Relaxed crystal structures

TeSeO4 (P42/m), relaxed in r2SCAN:
{"group": "P4_2/m", "cell": {"a": 8.548, "c": 5.18}, "sites": [["Te", "4j", 0.1564, 0.1827, 0], ["Se", "4j", 0.3669, 0.7053, 0], ["O", "8k", 0.1506, 0.3536, 0.2536], ["O", "4j", 0.9419, 0.1644, 0], ["O", "4j", 0.5563, 0.6775, 0]]}

TeSeO4 (P-4), relaxed in r2SCAN:
{"group": "P-4", "cell": {"a": 8.494, "c": 5.252}, "sites": [["Te", "4h", 0.1613, 0.1783, 0.206], ["Se", "4h", 0.2947, 0.3636, 0.713], ["O", "4h", 0.142, 0.3413, 0.4882], ["O", "4h", 0.1626, 0.359, 0.9811], ["O", "4h", 0.9424, 0.1652, 0.1931], ["O", "4h", 0.3206, 0.5551, 0.714]]}
